Relaxed structures: P6/mmm TaB2(10-12) on Im-3m Mo(100)

1 cell of TaB2(10-12) on 2 of Mo(100), with [1-210] along [001]; the film is strained by +2.2% and +0.3% in the plane and −0.5% along its normal. The learned potential PET-MAD placed the film on the substrate, for up to three pairs of terminations. DFT then relaxed up to 6 Å on each side of the interface, with the rest of the substrate held and the rest of the film rigid, and the same atoms of each slab alone.

The interface (16 B, 16 Mo and 8 Ta atoms), relaxed in r2SCAN+rVV10:
40
Lattice="3.1488 0 0 0 6.2976 0 0 0 35.84" pbc="T T F"
Mo 1.584 1.579 6.557
Mo 1.584 4.728 6.557
Mo 0.003 0 7.909
Mo 0.003 3.149 7.909
Mo 1.577 1.576 9.569
Mo 1.577 4.724 9.569
Mo 0 0 11.102
Mo 0 3.149 11.102
Mo 1.574 1.573 12.694
Mo 1.574 4.718 12.71
Mo 3.148 6.287 14.206
Mo 3.148 3.158 14.273
Mo 1.573 1.58 15.796
Mo 1.573 4.732 15.866
Mo 3.147 0.148 17.256
Mo 3.146 3.098 17.471
Ta 1.571 5.048 18.966
B 1.571 2.689 19.227
B 3.146 3.475 19.767
Ta 3.145 1.121 20.202
B 3.145 5.03 20.712
B 1.571 5.81 21.148
Ta 1.571 3.403 21.625
B 1.571 1.035 22.049
B 3.145 1.784 22.523
Ta 3.145 5.7 23.015
B 3.145 3.303 23.476
B 1.571 4.069 23.935
Ta 1.571 1.686 24.397
B 1.571 5.593 24.846
B 3.145 0.063 25.302
Ta 3.145 3.993 25.797
B 3.144 1.61 26.23
B 1.57 2.405 26.691
Ta 1.57 6.275 27.111
B 1.57 3.928 27.79
B 3.146 4.676 28.245
Ta 3.145 2.218 28.465
B 3.148 6.253 29.03
B 1.575 0.75 29.279

The strained slab of P6/mmm TaB2(10-12) alone (16 B and 8 Ta atoms), relaxed in r2SCAN+rVV10:
24
Lattice="3.1488 0 0 0 6.2976 0 0 0 24" pbc="T T F"
Ta 1.568 4.925 6.889
B 3.143 3.217 7.072
B 1.568 2.614 7.166
Ta 3.143 1.063 8.114
B 3.143 4.993 8.565
B 1.568 5.77 9.014
Ta 1.568 3.392 9.489
B 1.568 1.015 9.923
B 3.142 1.78 10.367
Ta 3.143 5.688 10.859
B 3.143 3.297 11.316
B 1.568 4.052 11.794
Ta 1.568 1.673 12.257
B 1.568 5.58 12.706
B 3.143 0.049 13.162
Ta 3.143 3.979 13.657
B 3.141 1.596 14.09
B 1.568 2.391 14.551
Ta 1.568 6.262 14.971
B 1.567 3.915 15.65
B 3.143 4.662 16.105
Ta 3.143 2.205 16.325
B 3.145 6.24 16.89
B 1.572 0.737 17.14

The interface (16 B, 16 Mo and 8 Ta atoms), relaxed in r2SCAN+rVV10:
40
Lattice="3.1488 0 0 0 6.2976 0 0 0 35.84" pbc="T T F"
Mo 1.584 1.579 6.697
Mo 1.584 4.728 6.697
Mo 0.003 0 8.05
Mo 0.003 3.149 8.05
Mo 1.577 1.576 9.71
Mo 1.577 4.724 9.71
Mo 0 0 11.243
Mo 0 3.149 11.243
Mo 1.574 1.563 12.833
Mo 1.573 4.703 12.839
Mo 3.147 6.293 14.317
Mo 3.147 3.119 14.411
Mo 1.571 1.615 15.962
Mo 1.571 4.611 15.972
Mo 3.144 6.185 17.185
Mo 3.141 3.569 18.314
B 3.14 1.36 18.787
B 1.566 2.086 19.079
Ta 1.566 6.027 19.642
B 1.566 3.652 20.01
B 3.141 4.411 20.491
Ta 3.14 2.063 21.021
B 3.14 5.945 21.43
B 1.566 0.42 21.906
Ta 1.566 4.344 22.38
B 1.566 1.937 22.849
B 3.14 2.71 23.323
Ta 3.14 0.319 23.772
B 3.14 4.23 24.243
B 1.566 4.987 24.703
Ta 1.566 2.603 25.183
B 1.565 0.213 25.638
B 3.14 0.988 26.088
Ta 3.14 4.909 26.535
B 3.139 2.526 27.017
B 1.565 3.312 27.466
Ta 1.566 0.904 27.912
B 1.563 4.943 28.767
B 3.139 5.611 28.831
Ta 3.138 3.274 29.159

The strained slab of P6/mmm TaB2(10-12) alone (16 B and 8 Ta atoms), relaxed in r2SCAN+rVV10:
24
Lattice="3.1488 0 0 0 6.2976 0 0 0 24" pbc="T T F"
B 3.128 1.169 6.819
B 1.554 1.951 7.079
Ta 1.554 5.969 7.66
B 1.554 3.515 7.905
B 3.128 4.264 8.362
Ta 3.128 1.924 9.016
B 3.128 5.794 9.409
B 1.554 0.293 9.869
Ta 1.554 4.21 10.37
B 1.554 1.81 10.84
B 3.128 2.591 11.295
Ta 3.128 0.201 11.739
B 3.128 4.112 12.22
B 1.554 4.869 12.68
Ta 1.554 2.485 13.16
B 1.553 0.095 13.615
B 3.128 0.87 14.065
Ta 3.128 4.791 14.512
B 3.127 2.408 14.994
B 1.553 3.194 15.443
Ta 1.554 0.787 15.888
B 1.551 4.825 16.744
B 3.127 5.494 16.808
Ta 3.126 3.156 17.136
